Relaxed structures from a DFT study of interstitial H in amorphous In-Ga oxide (In:Ga = 3:1)

They can include metastable forms and reference structures, such as a clean host or a free molecule. Learned potentials proposed many of the starting structures, and made any amorphous part.

A periodic cell (Ga18HIn54O108, charge -1), relaxed in HSE06:
181
Lattice="13.2113 0 0 0 13.2113 0 0 0 13.2113" pbc="T T T"
In 5.086 2.692 0.034
In 10.934 6.944 0.028
In 6.226 7.627 0.206
O 12.39 11.516 0.202
O 1.778 12.102 0.223
O 11.642 1.124 0.433
O 12.117 8.794 0.536
O 1.023 1.447 0.62
O 3.077 3.569 0.623
O 9.565 3.595 0.631
In 8.55 9.954 0.647
In 7.778 0.448 0.794
In 5.451 11.049 0.832
O 7.684 6.074 0.892
O 1.592 6.809 1.027
O 12.172 5.466 1.174
In 2.793 0.312 1.298
In 0.718 10.57 1.275
In 10.877 12.376 1.349
O 5.958 3.955 1.374
In 3.279 8.083 1.541
O 7.353 11.665 1.57
O 5.042 6.891 1.771
O 7.564 8.46 1.837
Ga 12.889 1.647 1.906
O 10.159 7.202 1.964
O 4.836 9.544 2.027
O 9.305 0.171 2.234
O 6.684 1.534 2.161
Ga 0.356 6.163 2.202
O 9.868 10.571 2.241
O 4.455 12.402 2.158
In 10.721 4.516 2.296
Ga 2.652 3.316 2.358
Ga 5.148 5.232 2.424
Ga 8.448 6.719 2.468
O 2.255 9.869 2.488
In 11.263 8.99 2.579
O 3.608 1.712 2.784
O 11.666 2.722 2.846
O 12.227 0.103 2.854
In 7.332 3.328 3.034
O 1.096 2.508 3.085
O 3.557 4.675 3.13
O 8.858 4.858 3.111
O 12.836 7.605 3.129
O 12.862 10.358 3.144
O 1.823 12.659 3.243
Ga 8.545 11.836 3.302
In 6.271 8.937 3.429
In 5.425 0.576 3.531
O 2.728 7.474 3.596
O 0.84 5.154 3.678
In 3.446 11.174 3.671
O 6.28 4.959 3.859
In 1.207 8.818 4.022
In 10.659 1.084 4.137
O 8.063 7.358 4.21
O 8.876 2.357 4.3
In 13.193 12.073 4.324
In 2.287 1.155 4.407
O 11.3 5.058 4.367
O 7.155 12.767 4.39
O 7.968 10.126 4.454
O 9.861 12.301 4.52
In 12.995 3.578 4.595
O 10.734 8.618 4.609
O 5.201 10.489 4.648
In 2.63 5.729 4.691
O 6.004 2.213 4.851
O 5.459 7.695 4.872
In 11.927 6.942 4.977
O 3.924 -0.001 5.086
Ga 9 8.696 5.092
O 2.501 9.998 5.296
In 9.724 4.004 5.426
In 6.768 6.206 5.479
O 11.398 2.632 5.63
O 3.08 3.748 5.62
O 0.46 7.778 5.703
O 11.955 13.197 5.684
In 7.709 1.242 5.759
O 1.058 2.006 5.81
Ga 4.838 3.206 5.875
In 4.291 8.964 5.942
In 6.818 11.199 5.931
O 8.647 5.567 6.449
O 3.132 6.606 6.537
In 10.282 12.078 6.512
O 0.49 4.518 6.575
O 5.769 4.619 6.573
In 1.373 11.392 6.717
O 9.355 0.642 6.891
O 11.295 6.312 6.918
O 8.978 8.409 6.927
O 8.469 2.946 7
O 6.368 13.08 7.001
In 12.668 1.339 7.101
Ga 1.905 3.341 7.11
In 4.305 0.065 7.221
O 4.288 2.105 7.306
In 1.643 7.957 7.346
O 5.857 9.836 7.256
H 12.797 9.816 7.525
O 8.414 11.274 7.494
Ga 12.656 5.416 7.747
Ga 9.672 6.837 7.669
O 6.3 6.896 7.66
O 11.321 10.818 7.747
O 3.171 11.683 7.739
O 3.391 8.896 7.805
In 4.506 5.772 7.914
O 0.496 9.761 7.889
In 7.59 4.503 8.077
O 0.407 12.839 8.239
Ga 9.549 1.887 8.314
O 0.991 2.265 8.437
Ga 6.46 8.527 8.423
O 2.954 4.282 8.497
O 11.371 1.989 8.584
O 0.563 6.676 8.646
In 9.599 9.815 8.571
Ga 4.026 10.343 8.842
In 7.231 12.626 8.86
O 8.86 5.944 9.141
O 5.842 4.325 9.16
O 11.948 4.706 9.25
O 10.511 7.914 9.183
In 4.394 2.707 9.334
O 5.268 11.69 9.487
Ga 1.525 0.47 9.555
O 8.794 0.666 9.563
O 3.348 0.825 9.639
O 8.763 3.254 9.571
O 7.861 8.995 9.58
In 12.48 11.46 9.56
O 6.018 1.293 9.795
O 5.251 8.907 9.82
In 12.481 7.862 9.853
In 12.793 2.892 10.032
O 4.091 6.355 9.992
In 2.075 5.513 10.064
In 10.181 4.593 10.308
O 2.992 9.766 10.294
O 10.352 10.737 10.285
O 1.178 12.136 10.683
In 8.687 7.453 10.794
O 12.792 9.674 10.76
O 7.598 11.93 10.811
In 7.632 2.008 10.947
O 1.893 7.349 10.947
Ga 3.696 8.08 10.871
In 6.312 10.341 10.909
O 11.715 12.926 10.907
O 0.814 1.476 11.029
In 5.641 5.187 11.029
In 4.829 0.105 11.134
O 1.108 4.086 11.08
In 9.642 12.573 11.072
O 4.29 3.545 11.348
O 11.195 3.132 11.417
O 6.813 6.79 11.539
O 12.3 6.886 11.657
In 2.451 10.931 11.829
O 9.565 5.758 11.945
O 7.13 3.847 11.964
In 2.119 2.695 12.241
In 11.236 10.053 12.156
O 4.596 11.491 12.189
In 0.039 13.203 12.347
O 9.056 1.142 12.373
O 9.614 8.56 12.404
O 6.337 1.067 12.535
In 0.727 7.737 12.614
O 4.263 8.005 12.631
O 3.633 1.141 12.682
Ga 10.47 2.286 12.844
O 6.726 9.682 12.81
O 9.729 11.48 12.925
Ga 8.309 4.762 13.043
O 1.778 9.415 13.099
